Relaxed surfaces of CaZnAlSbO6 (P42/n)

Miller indices refer to the conventional cell with roughly a = 7.5 Å, c = 7.5 Å. A slab's termination, or an adsorbate's site, needn't be the most stable one. Unless it was free, the lattice is the bulk crystal's, which may come from another functional.

A (001) slab (16 Al, 16 Ca, 96 O, 16 Sb and 16 Zn atoms), relaxed in r2SCAN:
160
Lattice="10.5208 0 0 0 10.5208 0 0 0 30.0607" pbc="T T F"
O 7.022 0.978 7.04
O 5.469 8.916 7.126
O 0.232 6.757 7.296
O 9.293 3.601 7.365
Sb 2.1 7.527 7.362
Al 5.523 0.019 7.642
O 6.051 3.724 7.588
Sb 7.571 2.709 7.659
Al 9.732 5.416 7.859
O 1.574 9.265 7.948
O 3.981 0.787 7.967
O 8.119 5.975 8.148
Ca 6.176 7.325 8.405
Ca 4.522 2.795 9.122
Ca 0.063 2.606 9.206
Zn 2.779 10.276 9.218
O 0.249 5.043 9.302
O 4.463 5.251 9.336
O 2.337 7.069 9.298
Ca 10.25 8.236 9.33
O 6.015 0.099 9.383
O 9.874 0.12 9.409
O 8.025 2.071 9.416
Zn 7.944 10.508 9.422
O 2.326 3.24 9.473
Zn 2.454 5.142 9.464
O 7.883 8.574 9.455
Zn 7.709 5.325 9.863
O 3.565 1.118 10.674
O 6.616 4.052 10.709
O 4.064 8.952 10.709
O 1.471 9.457 10.701
O 8.924 6.509 10.82
O 6.291 6.797 10.771
O 9.295 3.706 10.977
O 0.906 1.703 11.065
Sb 5.151 0.024 11.195
Sb 5.071 5.262 11.195
Al 2.509 7.907 11.159
Al 7.794 8 11.246
Sb 10.435 0.048 11.305
Al 7.732 2.626 11.297
Al 2.487 2.663 11.272
Sb 10.402 5.322 11.286
O 4.05 3.63 11.528
O 0.936 6.939 11.477
O 6.221 1.602 11.587
O 9.379 8.963 11.584
O 8.828 1.141 11.848
O 1.443 4.237 11.837
O 3.561 6.425 11.784
O 6.672 9.409 11.835
Ca 5.129 7.907 12.882
Ca 10.354 2.707 12.958
Zn 2.533 0.031 13.109
Zn 7.732 0.043 13.117
O 2.52 2.071 13.123
O 7.754 3.266 13.127
Zn 2.527 5.322 13.135
O 5.7 5.31 13.107
O 7.712 7.334 13.089
O 2.554 8.517 13.069
O 4.539 10.519 13.12
O 0.507 0.045 13.196
Zn 7.736 5.305 13.227
O 9.792 5.286 13.185
Ca 5.122 2.645 13.304
Ca 10.408 7.917 13.317
O 1.414 6.354 14.44
O 6.678 1.053 14.51
O 3.587 4.26 14.472
O 8.84 9.519 14.461
O 4.158 6.886 14.738
O 9.404 1.641 14.764
O 0.862 3.696 14.762
O 6.088 8.949 14.752
Al 5.122 0.024 15.013
Al 10.399 0.041 15.007
Sb 2.513 2.67 15.028
Sb 7.747 2.669 15.029
Al 5.122 5.284 15.004
Al 10.399 5.301 15.01
Sb 2.513 7.93 14.99
Sb 7.747 7.929 14.988
O 4.158 1.625 15.279
O 6.088 3.689 15.265
O 9.404 6.902 15.253
O 0.862 8.957 15.255
O 6.678 6.314 15.507
O 3.587 9.521 15.545
O 1.414 1.094 15.578
O 8.84 4.258 15.557
Ca 10.408 2.657 16.7
Ca 5.122 7.906 16.713
Zn 7.736 0.045 16.791
O 9.792 0.026 16.832
O 0.507 5.306 16.821
O 5.7 0.05 16.911
Zn 2.527 0.061 16.883
O 7.712 2.074 16.928
O 2.554 3.256 16.949
Zn 2.533 5.292 16.909
O 4.539 5.259 16.897
Zn 7.732 5.303 16.9
O 2.52 7.331 16.895
O 7.754 8.526 16.89
Ca 5.129 2.646 17.136
Ca 10.354 7.967 17.06
O 3.561 1.165 18.233
O 6.672 4.148 18.183
O 8.828 6.402 18.17
O 1.443 9.497 18.18
O 9.379 3.703 18.434
O 6.221 6.863 18.43
O 0.936 1.679 18.541
O 4.05 8.89 18.49
Sb 10.402 0.062 18.732
Sb 10.435 5.308 18.712
Al 2.487 7.923 18.746
Al 7.732 7.886 18.72
Sb 5.071 0.001 18.822
Al 7.794 2.74 18.771
Sb 5.151 5.284 18.823
Al 2.509 2.646 18.858
O 0.906 6.963 18.952
O 9.295 8.966 19.041
O 8.924 1.249 19.198
O 6.291 1.537 19.246
O 4.064 3.692 19.308
O 1.471 4.196 19.316
O 3.565 6.378 19.344
O 6.616 9.312 19.309
Zn 7.709 0.065 20.155
O 2.326 8.5 20.545
O 7.883 3.314 20.563
Zn 7.944 5.248 20.596
O 6.015 5.359 20.634
O 9.874 5.381 20.609
O 8.025 7.331 20.602
Zn 2.454 10.403 20.554
O 2.337 1.809 20.72
Ca 10.25 2.976 20.687
O 0.249 10.303 20.716
O 4.463 10.511 20.682
Zn 2.779 5.016 20.799
Ca 0.063 7.867 20.811
Ca 4.522 8.056 20.895
Ca 6.176 2.064 21.612
O 8.119 0.714 21.869
O 1.574 4.004 22.07
O 3.981 6.047 22.051
Al 9.732 0.155 22.159
Al 5.523 5.279 22.375
Sb 7.571 7.969 22.358
O 6.051 8.985 22.43
O 0.232 1.497 22.722
Sb 2.1 2.267 22.656
O 9.293 8.862 22.652
O 5.469 3.656 22.891
O 7.022 6.239 22.977
